Relaxed structures from a DFT study of CH3C(CH)CH adsorbed on Si-terminated hexagonal MoSi2(10-11)

They can include metastable forms and reference structures, such as a clean host or a free molecule. Learned potentials proposed many of the starting structures, and made any amorphous part.

A slab (C4H5Mo18Si42), relaxed in rev-vdW-DF2 with the first 27 atoms held:
69
Lattice="10.3614 0 0 -1.1248 10.3002 0 0 0 22.5" pbc="T T F"
Si 4.466 0.665 6
Si 9.451 2.389 6.018
Si 7.545 4.098 6
Si 2.169 5.822 6.018
Si 0.262 7.532 6
Si 5.248 9.255 6.018
Si 1.502 1.751 6.596
Si 4.58 5.184 6.596
Si 7.659 8.617 6.596
Si 7.383 1.099 7.139
Mo 5.476 2.832 7.148
Si 0.1 4.532 7.139
Mo 8.555 6.265 7.148
Si 3.179 7.965 7.139
Mo 1.273 9.699 7.148
Mo 9.818 0.487 7.717
Mo 2.536 3.92 7.717
Mo 5.614 7.354 7.717
Si 3.408 1.566 8.296
Mo 8.417 3.292 8.287
Si 6.487 4.999 8.296
Mo 1.134 6.726 8.287
Si -0.796 8.433 8.296
Mo 4.213 10.159 8.287
Si 0.491 2.657 8.839
Si 3.57 6.09 8.839
Si 6.649 9.524 8.839
Si 1.391 0.375 9.354
Si 4.471 3.8 9.383
Si 9.444 5.539 9.421
Si 7.541 7.243 9.372
Si 2.162 8.964 9.414
Si 6.354 2.096 9.451
Si 8.752 1.479 10.073
Si 1.491 4.919 10.083
Si 4.561 8.369 10.139
Mo 2.364 2.558 10.483
Mo 5.42 5.984 10.469
Mo 8.481 9.426 10.485
Si 4.261 0.81 10.592
Si 7.352 4.274 10.573
Si 0.067 7.689 10.564
Mo 9.793 3.634 11.149
Mo 6.708 0.199 11.246
Mo 2.513 7.067 11.201
Mo 8.345 6.476 11.599
Mo 1.011 9.906 11.571
Mo 5.292 3.069 11.658
Si 0.259 1.275 11.838
Si 3.393 4.717 11.825
Si 6.479 8.123 11.853
Si 7.733 2.477 12.227
Si 0.381 5.866 12.248
Si 3.318 9.272 12.347
Si 8.81 0.026 12.845
Si 1.421 3.503 12.816
Si 6.332 5.19 12.815
Si 4.605 6.872 12.825
Si 9.384 8.567 12.809
Si 2.799 1.584 12.882
C 4.535 10.195 13.415
C 4.422 2.111 13.657
C 5.435 1.187 13.998
H 5.205 9.572 14.015
H 4.342 2.957 14.35
H 7.35 1.172 15.036
C 6.319 1.535 15.17
H 6.333 2.615 15.37
H 5.914 1.023 16.061

A slab (C4H5Mo18Si42), relaxed in rev-vdW-DF2 with the first 27 atoms held:
69
Lattice="10.3614 0 0 -1.1248 10.3002 0 0 0 22.5" pbc="T T F"
Si 4.466 0.665 6
Si 9.451 2.389 6.018
Si 7.545 4.098 6
Si 2.169 5.822 6.018
Si 0.262 7.532 6
Si 5.248 9.255 6.018
Si 1.502 1.751 6.596
Si 4.58 5.184 6.596
Si 7.659 8.617 6.596
Si 7.383 1.099 7.139
Mo 5.476 2.832 7.148
Si 0.1 4.532 7.139
Mo 8.555 6.265 7.148
Si 3.179 7.965 7.139
Mo 1.273 9.699 7.148
Mo 9.818 0.487 7.717
Mo 2.536 3.92 7.717
Mo 5.614 7.354 7.717
Si 3.408 1.566 8.296
Mo 8.417 3.292 8.287
Si 6.487 4.999 8.296
Mo 1.134 6.726 8.287
Si -0.796 8.433 8.296
Mo 4.213 10.159 8.287
Si 0.491 2.657 8.839
Si 3.57 6.09 8.839
Si 6.649 9.524 8.839
Si 1.395 0.371 9.359
Si 6.366 2.108 9.443
Si 4.484 3.797 9.373
Si 9.438 5.521 9.428
Si 7.55 7.234 9.357
Si 2.171 8.972 9.405
Si 8.764 1.484 10.062
Si 1.478 4.911 10.102
Si 4.571 8.348 10.077
Mo 2.365 2.568 10.512
Mo 5.413 5.976 10.491
Si 0.053 7.682 10.549
Mo 8.496 9.422 10.474
Si 4.274 0.847 10.599
Si 7.382 4.262 10.598
Mo 2.486 7.089 11.145
Mo 6.709 0.183 11.167
Mo 9.828 3.606 11.218
Mo 5.293 3.078 11.641
Mo 8.336 6.492 11.585
Mo 1.04 9.869 11.577
Si 0.231 1.2 11.792
Si 3.374 4.755 11.814
Si 6.49 8.154 11.823
Si 7.704 2.39 12.246
Si 0.345 5.905 12.242
Si 3.458 9.278 12.216
Si 6.367 5.241 12.801
Si 4.59 6.96 12.813
Si 9.377 8.575 12.81
Si 2.774 1.509 12.904
Si 1.371 3.39 12.939
Si 7.634 10.295 12.873
C 4.242 2.324 13.72
C 2.869 4.426 13.684
C 3.973 3.616 14.21
H 5.002 1.742 14.252
H 2.63 5.325 14.264
C 4.681 4.122 15.433
H 4.83 5.21 15.414
H 5.648 3.623 15.584
H 4.036 3.892 16.302
